Relaxed structures from a DFT study of an adlayer of atomic Br on Si/Ti-terminated C54-TiSi2(131) (axes a < b < c)

They can include metastable forms and reference structures, such as a clean host or a free molecule. Learned potentials proposed many of the starting structures, and made any amorphous part.

A slab (10 Br, 48 Si and 24 Ti atoms), relaxed in rev-vdW-DF2 with the first 36 atoms held:
82
Lattice="11.2998 0 0 -0.3276 9.7828 0 0 0 25" pbc="T T F"
Ti 2.534 0.134 6.02
Si -0.004 1.211 6
Si 8.731 2.317 6.04
Ti 6.192 3.394 6.02
Si 3.653 4.472 6
Si 1.088 5.578 6.04
Ti 9.849 6.655 6.02
Si 7.311 7.733 6
Si 4.746 8.839 6.04
Si 6.667 0.95 6.575
Si 4.103 2.057 6.615
Ti 1.564 3.134 6.596
Si 10.325 4.211 6.575
Si 7.76 5.317 6.615
Ti 5.221 6.395 6.596
Si 2.682 7.472 6.575
Si 0.117 8.578 6.615
Ti 8.879 9.656 6.596
Si 4.083 0.167 8.302
Si 1.518 1.274 8.342
Ti 10.279 2.351 8.322
Si 7.74 3.428 8.302
Si 5.175 4.535 8.342
Ti 2.636 5.612 8.322
Si 0.098 6.689 8.302
Si 8.832 7.796 8.342
Ti 6.294 8.873 8.322
Si 8.189 1.013 8.918
Ti 5.651 2.09 8.898
Si 3.112 3.168 8.878
Si 0.547 4.274 8.918
Ti 9.308 5.351 8.898
Si 6.769 6.428 8.878
Si 4.204 7.535 8.918
Ti 1.666 8.612 8.898
Si 10.427 9.69 8.878
Si 5.6 0.218 10.631
Ti 3.06 1.309 10.612
Si 0.533 2.398 10.617
Ti 6.721 4.575 10.643
Ti 10.377 7.827 10.623
Si 7.841 8.897 10.596
Si 9.221 3.482 10.675
Si 4.174 5.679 10.665
Si 1.58 6.756 10.69
Si 4.61 3.25 11.134
Si 10.805 5.363 11.107
Ti 9.74 1.03 11.244
Si 7.15 2.123 11.189
Si 8.282 6.494 11.207
Si 3.141 8.614 11.155
Si 0.641 9.763 11.158
Ti 2.098 4.319 11.342
Ti 5.771 7.548 11.31
Si 9.261 8.894 12.846
Ti 7.171 0.342 12.934
Si 4.514 1.517 12.871
Si 2.012 2.384 12.872
Ti 10.841 3.589 12.924
Si 8.26 4.681 12.947
Si 5.743 5.622 12.944
Si 0.566 8.002 12.894
Ti 3.169 6.812 13.064
Si 4.648 8.985 13.08
Si 8.757 2.268 13.32
Si 0.938 5.623 13.307
Si 3.798 4.232 13.437
Si 11.211 0.92 13.456
Ti 9.864 6.55 13.571
Si 7.284 7.518 13.556
Ti 2.463 0.07 13.674
Ti 6.324 3.167 13.807
Br 3.812 8.322 15.158
Br 6.425 0.95 15.338
Br 9.738 0.605 15.406
Br 11.055 3.522 15.357
Br 2.049 5.849 15.379
Br 4.348 3.622 15.64
Br 7.693 3.986 15.815
Br 6.85 7.37 15.806
Br 10.275 7.031 15.866
Br 1.902 0.777 15.951

A slab (12 Br, 48 Si and 24 Ti atoms), relaxed in rev-vdW-DF2 with the first 36 atoms held:
84
Lattice="11.2998 0 0 -0.3276 9.7828 0 0 0 25" pbc="T T F"
Ti 2.534 0.134 6.02
Si -0.004 1.211 6
Si 8.731 2.317 6.04
Ti 6.192 3.394 6.02
Si 3.653 4.472 6
Si 1.088 5.578 6.04
Ti 9.849 6.655 6.02
Si 7.311 7.733 6
Si 4.746 8.839 6.04
Si 6.667 0.95 6.575
Si 4.103 2.057 6.615
Ti 1.564 3.134 6.596
Si 10.325 4.211 6.575
Si 7.76 5.317 6.615
Ti 5.221 6.395 6.596
Si 2.682 7.472 6.575
Si 0.117 8.578 6.615
Ti 8.879 9.656 6.596
Si 4.083 0.167 8.302
Si 1.518 1.274 8.342
Ti 10.279 2.351 8.322
Si 7.74 3.428 8.302
Si 5.175 4.535 8.342
Ti 2.636 5.612 8.322
Si 0.098 6.689 8.302
Si 8.832 7.796 8.342
Ti 6.294 8.873 8.322
Si 8.189 1.013 8.918
Ti 5.651 2.09 8.898
Si 3.112 3.168 8.878
Si 0.547 4.274 8.918
Ti 9.308 5.351 8.898
Si 6.769 6.428 8.878
Si 4.204 7.535 8.918
Ti 1.666 8.612 8.898
Si 10.427 9.69 8.878
Ti 3.051 1.298 10.601
Si 0.498 2.407 10.601
Si 4.176 5.633 10.575
Si 1.622 6.701 10.584
Si 7.84 8.951 10.623
Si 5.592 0.247 10.657
Si 9.208 3.501 10.728
Ti 6.7 4.578 10.742
Ti 10.371 7.89 10.686
Si 4.615 3.202 11.148
Si 10.816 5.407 11.11
Si 8.3 6.515 11.143
Si 3.185 8.633 11.084
Si 0.953 0.058 11.271
Ti 9.741 1.077 11.266
Si 7.227 2.061 11.277
Ti 2.099 4.259 11.283
Ti 5.741 7.561 11.295
Si 0.75 7.828 12.664
Ti 10.784 3.634 12.847
Si 8.341 4.67 12.827
Si 4.462 1.477 12.874
Si 1.919 2.298 12.866
Ti 3.172 6.819 12.852
Si 9.261 9.062 12.929
Si 5.514 5.653 12.972
Si 1.081 5.546 13.192
Si 4.619 8.873 13.22
Si 7.374 7.48 13.303
Ti 7.139 0.469 13.353
Si 3.574 4.165 13.449
Ti 6.219 3.217 13.471
Ti 9.83 6.654 13.643
Ti 2.229 9.7 13.634
Si 11.182 1.381 13.852
Si 8.809 2.699 14.269
Br 0.236 8.409 15.021
Br 0.017 4.875 15.139
Br 6.017 8.375 15.239
Br 8.883 0.395 15.344
Br 6.165 5.108 15.267
Br 3.087 6.802 15.316
Br 6.037 1.805 15.471
Br 3.076 3.643 15.626
Br 3.391 0.21 15.938
Br 8.889 6.938 16.008
Br 0.397 1.653 16.135
Br 8.781 3.461 16.486

A slab (12 Br, 48 Si and 24 Ti atoms), relaxed in rev-vdW-DF2 with the first 36 atoms held:
84
Lattice="11.2998 0 0 -0.3276 9.7828 0 0 0 25" pbc="T T F"
Ti 2.534 0.134 6.02
Si -0.004 1.211 6
Si 8.731 2.317 6.04
Ti 6.192 3.394 6.02
Si 3.653 4.472 6
Si 1.088 5.578 6.04
Ti 9.849 6.655 6.02
Si 7.311 7.733 6
Si 4.746 8.839 6.04
Si 6.667 0.95 6.575
Si 4.103 2.057 6.615
Ti 1.564 3.134 6.596
Si 10.325 4.211 6.575
Si 7.76 5.317 6.615
Ti 5.221 6.395 6.596
Si 2.682 7.472 6.575
Si 0.117 8.578 6.615
Ti 8.879 9.656 6.596
Si 4.083 0.167 8.302
Si 1.518 1.274 8.342
Ti 10.279 2.351 8.322
Si 7.74 3.428 8.302
Si 5.175 4.535 8.342
Ti 2.636 5.612 8.322
Si 0.098 6.689 8.302
Si 8.832 7.796 8.342
Ti 6.294 8.873 8.322
Si 8.189 1.013 8.918
Ti 5.651 2.09 8.898
Si 3.112 3.168 8.878
Si 0.547 4.274 8.918
Ti 9.308 5.351 8.898
Si 6.769 6.428 8.878
Si 4.204 7.535 8.918
Ti 1.666 8.612 8.898
Si 10.427 9.69 8.878
Ti 3.078 1.311 10.628
Si 0.544 2.396 10.621
Si 9.254 3.472 10.648
Si 4.149 5.639 10.569
Si 1.552 6.725 10.636
Ti 10.373 7.81 10.579
Si 5.567 0.234 10.688
Ti 6.683 4.576 10.69
Si 7.837 8.956 10.655
Si 8.258 6.52 11.049
Si 3.124 8.647 11.108
Si 7.137 2.086 11.189
Si 4.611 3.217 11.198
Si 10.824 5.368 11.216
Si 0.63 9.762 11.231
Ti 9.767 1.052 11.318
Ti 5.746 7.558 11.305
Ti 2.066 4.316 11.353
Si 8.27 4.705 12.742
Si 0.561 7.804 12.745
Ti 3.086 6.823 12.801
Si 9.404 8.866 12.847
Si 2.111 2.355 12.903
Si 5.423 5.681 12.937
Si 4.602 1.509 13.027
Ti 7.259 0.267 13.072
Ti 10.784 3.594 13.069
Si 4.638 8.888 13.169
Si 8.64 2.325 13.326
Si 7.446 7.38 13.285
Si 0.088 1.032 13.415
Si 3.576 4.253 13.607
Si 0.945 5.584 13.645
Ti 2.226 9.707 13.62
Ti 6.23 3.34 13.71
Ti 9.8 6.486 13.884
Br 8.874 0.929 15.247
Br 6.166 5.772 15.218
Br 3.062 7.587 15.151
Br 5.92 9.04 15.216
Br 9.17 4.393 15.304
Br 0.554 2.91 15.357
Br 0.262 9.511 15.351
Br 3.484 0.974 15.78
Br 3.311 4.378 15.885
Br 0.399 6.197 15.897
Br 6.269 2.637 16.045
Br 8.823 7.586 16.059

A slab (12 Br, 48 Si and 24 Ti atoms), relaxed in rev-vdW-DF2 with the first 36 atoms held:
84
Lattice="11.2998 0 0 -0.3276 9.7828 0 0 0 25" pbc="T T F"
Ti 2.534 0.134 6.02
Si -0.004 1.211 6
Si 8.731 2.317 6.04
Ti 6.192 3.394 6.02
Si 3.653 4.472 6
Si 1.088 5.578 6.04
Ti 9.849 6.655 6.02
Si 7.311 7.733 6
Si 4.746 8.839 6.04
Si 6.667 0.95 6.575
Si 4.103 2.057 6.615
Ti 1.564 3.134 6.596
Si 10.325 4.211 6.575
Si 7.76 5.317 6.615
Ti 5.221 6.395 6.596
Si 2.682 7.472 6.575
Si 0.117 8.578 6.615
Ti 8.879 9.656 6.596
Si 4.083 0.167 8.302
Si 1.518 1.274 8.342
Ti 10.279 2.351 8.322
Si 7.74 3.428 8.302
Si 5.175 4.535 8.342
Ti 2.636 5.612 8.322
Si 0.098 6.689 8.302
Si 8.832 7.796 8.342
Ti 6.294 8.873 8.322
Si 8.189 1.013 8.918
Ti 5.651 2.09 8.898
Si 3.112 3.168 8.878
Si 0.547 4.274 8.918
Ti 9.308 5.351 8.898
Si 6.769 6.428 8.878
Si 4.204 7.535 8.918
Ti 1.666 8.612 8.898
Si 10.427 9.69 8.878
Ti 3.051 1.298 10.6
Si 0.498 2.407 10.601
Si 4.176 5.632 10.576
Si 1.623 6.7 10.583
Si 7.841 8.952 10.621
Si 5.592 0.247 10.658
Si 9.208 3.501 10.728
Ti 6.7 4.578 10.742
Ti 10.371 7.89 10.686
Si 4.614 3.201 11.149
Si 10.816 5.407 11.109
Si 8.3 6.517 11.143
Si 3.185 8.633 11.084
Si 0.953 0.059 11.27
Ti 9.741 1.078 11.265
Si 7.226 2.062 11.275
Ti 2.099 4.258 11.286
Ti 5.742 7.561 11.296
Si 0.75 7.827 12.66
Ti 10.783 3.635 12.849
Si 8.341 4.671 12.827
Si 4.463 1.475 12.874
Si 1.915 2.295 12.87
Ti 3.171 6.821 12.852
Si 9.257 9.063 12.924
Si 5.512 5.653 12.972
Si 1.081 5.546 13.194
Si 4.621 8.872 13.222
Si 7.374 7.479 13.303
Ti 7.14 0.471 13.352
Ti 6.218 3.217 13.471
Si 3.574 4.164 13.451
Ti 9.832 6.655 13.641
Ti 2.232 9.698 13.631
Si 11.174 1.389 13.865
Si 8.805 2.704 14.271
Br 0.232 8.418 15.014
Br 0.015 4.879 15.141
Br 6.014 8.378 15.239
Br 8.879 0.397 15.347
Br 6.162 5.112 15.266
Br 3.082 6.808 15.316
Br 6.033 1.808 15.471
Br 3.073 3.647 15.629
Br 3.387 0.217 15.936
Br 8.888 6.941 16.005
Br 0.393 1.656 16.146
Br 8.776 3.469 16.487

A slab (12 Br, 48 Si and 24 Ti atoms), relaxed in rev-vdW-DF2 with the first 36 atoms held:
84
Lattice="11.2998 0 0 -0.3276 9.7828 0 0 0 25" pbc="T T F"
Ti 2.534 0.134 6.02
Si -0.004 1.211 6
Si 8.731 2.317 6.04
Ti 6.192 3.394 6.02
Si 3.653 4.472 6
Si 1.088 5.578 6.04
Ti 9.849 6.655 6.02
Si 7.311 7.733 6
Si 4.746 8.839 6.04
Si 6.667 0.95 6.575
Si 4.103 2.057 6.615
Ti 1.564 3.134 6.596
Si 10.325 4.211 6.575
Si 7.76 5.317 6.615
Ti 5.221 6.395 6.596
Si 2.682 7.472 6.575
Si 0.117 8.578 6.615
Ti 8.879 9.656 6.596
Si 4.083 0.167 8.302
Si 1.518 1.274 8.342
Ti 10.279 2.351 8.322
Si 7.74 3.428 8.302
Si 5.175 4.535 8.342
Ti 2.636 5.612 8.322
Si 0.098 6.689 8.302
Si 8.832 7.796 8.342
Ti 6.294 8.873 8.322
Si 8.189 1.013 8.918
Ti 5.651 2.09 8.898
Si 3.112 3.168 8.878
Si 0.547 4.274 8.918
Ti 9.308 5.351 8.898
Si 6.769 6.428 8.878
Si 4.204 7.535 8.918
Ti 1.666 8.612 8.898
Si 10.427 9.69 8.878
Si 4.156 5.624 10.538
Ti 3.057 1.329 10.64
Si 0.528 2.411 10.634
Si 9.291 3.459 10.642
Si 1.538 6.732 10.637
Ti 10.352 7.822 10.61
Si 7.848 8.912 10.605
Si 5.58 0.247 10.664
Ti 6.694 4.564 10.67
Si 3.135 8.665 11.106
Si 7.218 2.11 11.202
Si 4.622 3.216 11.172
Si 10.821 5.379 11.237
Si 0.616 9.769 11.247
Ti 9.742 1.042 11.329
Ti 2.08 4.33 11.34
Si 8.272 6.478 11.25
Ti 5.737 7.547 11.285
Si 8.354 4.447 12.715
Ti 3.103 6.774 12.74
Si 5.429 5.586 12.828
Si 0.609 7.831 12.759
Ti 7.147 0.275 12.924
Si 9.371 8.919 12.9
Si 4.582 1.487 12.982
Si 2.084 2.459 12.996
Ti 10.779 3.611 13.106
Si 4.606 8.855 13.134
Si 7.37 7.509 13.305
Si 0.083 1.081 13.358
Ti 6.268 3.228 13.579
Ti 2.232 9.774 13.555
Si 3.67 4.246 13.726
Si 0.995 5.62 13.678
Ti 9.838 6.545 13.749
Si 8.752 2.06 13.836
Br 3.408 7.806 15.039
Br 6.385 6.163 15.061
Br 0.844 3.175 15.305
Br 9.375 4.624 15.299
Br 6.31 9.508 15.266
Br 0.335 9.716 15.322
Br 3.608 1.142 15.68
Br 6.385 2.986 15.946
Br 0.672 6.424 15.882
Br 9.035 7.782 15.917
Br 3.563 4.658 16.006
Br 9.265 1.471 16.067

A slab (15 Br, 48 Si and 24 Ti atoms), relaxed in rev-vdW-DF2 with the first 36 atoms held:
87
Lattice="11.2998 0 0 -0.3276 9.7828 0 0 0 25" pbc="T T F"
Ti 2.534 0.134 6.02
Si -0.004 1.211 6
Si 8.731 2.317 6.04
Ti 6.192 3.394 6.02
Si 3.653 4.472 6
Si 1.088 5.578 6.04
Ti 9.849 6.655 6.02
Si 7.311 7.733 6
Si 4.746 8.839 6.04
Si 6.667 0.95 6.575
Si 4.103 2.057 6.615
Ti 1.564 3.134 6.596
Si 10.325 4.211 6.575
Si 7.76 5.317 6.615
Ti 5.221 6.395 6.596
Si 2.682 7.472 6.575
Si 0.117 8.578 6.615
Ti 8.879 9.656 6.596
Si 4.083 0.167 8.302
Si 1.518 1.274 8.342
Ti 10.279 2.351 8.322
Si 7.74 3.428 8.302
Si 5.175 4.535 8.342
Ti 2.636 5.612 8.322
Si 0.098 6.689 8.302
Si 8.832 7.796 8.342
Ti 6.294 8.873 8.322
Si 8.189 1.013 8.918
Ti 5.651 2.09 8.898
Si 3.112 3.168 8.878
Si 0.547 4.274 8.918
Ti 9.308 5.351 8.898
Si 6.769 6.428 8.878
Si 4.204 7.535 8.918
Ti 1.666 8.612 8.898
Si 10.427 9.69 8.878
Si 0.464 2.371 10.55
Si 4.125 5.63 10.541
Si 7.782 8.892 10.544
Ti 3.085 1.32 10.626
Ti 6.742 4.582 10.628
Ti 10.399 7.843 10.626
Si 5.64 0.226 10.69
Si 9.297 3.487 10.69
Si 1.657 6.748 10.69
Ti 9.72 0.971 11.125
Ti 2.078 4.231 11.122
Ti 5.736 7.492 11.123
Si 7.26 2.153 11.309
Si 4.633 3.214 11.278
Si 10.918 5.415 11.307
Si 8.291 6.476 11.279
Si 3.276 8.675 11.309
Si 0.648 9.738 11.276
Si 4.618 1.151 12.742
Si 1.701 2.169 12.665
Si 8.277 4.412 12.745
Si 5.344 5.426 12.663
Si 0.631 7.674 12.742
Si 9.008 8.685 12.665
Ti 7.186 0.46 13.195
Ti 10.847 3.721 13.191
Ti 3.201 6.989 13.203
Si 9.721 1.47 13.534
Si 2.092 4.729 13.528
Si 5.75 7.982 13.531
Ti 6.105 3.184 13.698
Ti 9.764 6.44 13.702
Ti 2.121 9.704 13.698
Br 3.619 3.252 14.639
Br 7.278 6.506 14.641
Br 10.933 9.77 14.634
Si 8.367 2.763 15.003
Si 0.727 6.009 14.996
Si 4.387 9.278 14.986
Br 0.593 2.819 15.261
Br 4.262 6.076 15.268
Br 7.914 9.336 15.264
Br 5.83 1.42 15.661
Br 9.482 4.686 15.68
Br 1.848 7.935 15.659
Br 2.691 0.852 16.523
Br 10.016 7.38 16.542
Br 6.351 4.111 16.551
Br 9.007 1.915 17.111
Br 1.369 5.176 17.108
Br 5.017 8.449 17.105

A slab (48 Si and 24 Ti atoms), relaxed in rev-vdW-DF2 with the first 36 atoms held:
72
Lattice="11.2998 0 0 -0.3276 9.7828 0 0 0 25" pbc="T T F"
Ti 2.534 0.134 6.02
Si -0.004 1.211 6
Si 8.731 2.317 6.04
Ti 6.192 3.394 6.02
Si 3.653 4.472 6
Si 1.088 5.578 6.04
Ti 9.849 6.655 6.02
Si 7.311 7.733 6
Si 4.746 8.839 6.04
Si 6.667 0.95 6.575
Si 4.103 2.057 6.615
Ti 1.564 3.134 6.596
Si 10.325 4.211 6.575
Si 7.76 5.317 6.615
Ti 5.221 6.395 6.596
Si 2.682 7.472 6.575
Si 0.117 8.578 6.615
Ti 8.879 9.656 6.596
Si 4.083 0.167 8.302
Si 1.518 1.274 8.342
Ti 10.279 2.351 8.322
Si 7.74 3.428 8.302
Si 5.175 4.535 8.342
Ti 2.636 5.612 8.322
Si 0.098 6.689 8.302
Si 8.832 7.796 8.342
Ti 6.294 8.873 8.322
Si 8.189 1.013 8.918
Ti 5.651 2.09 8.898
Si 3.112 3.168 8.878
Si 0.547 4.274 8.918
Ti 9.308 5.351 8.898
Si 6.769 6.428 8.878
Si 4.204 7.535 8.918
Ti 1.666 8.612 8.898
Si 10.427 9.69 8.878
Si 0.514 2.392 10.626
Si 4.173 5.653 10.626
Si 7.83 8.914 10.626
Si 5.603 0.26 10.682
Ti 3.044 1.329 10.684
Si 9.261 3.521 10.681
Ti 6.702 4.591 10.685
Si 1.619 6.78 10.68
Ti 10.36 7.85 10.683
Ti 9.731 1.043 11.209
Si 7.23 2.147 11.183
Ti 2.089 4.304 11.205
Si 10.888 5.408 11.183
Ti 5.746 7.565 11.207
Si 3.245 8.67 11.183
Si 0.949 0.003 11.283
Si 4.609 3.263 11.279
Si 8.266 6.525 11.284
Ti 7.133 0.283 12.894
Si 4.682 1.288 12.907
Ti 10.79 3.545 12.893
Si 8.341 4.548 12.907
Ti 3.148 6.805 12.893
Si 0.7 7.806 12.9
Si 1.974 2.474 12.967
Si 5.634 5.735 12.969
Si 9.292 8.991 12.968
Ti 2.553 0.006 13.447
Ti 6.212 3.267 13.447
Ti 9.873 6.527 13.449
Si -0.036 1.051 13.487
Si 8.744 2.111 13.519
Si 3.622 4.311 13.482
Si 1.108 5.367 13.521
Si 7.28 7.575 13.487
Si 4.758 8.633 13.517
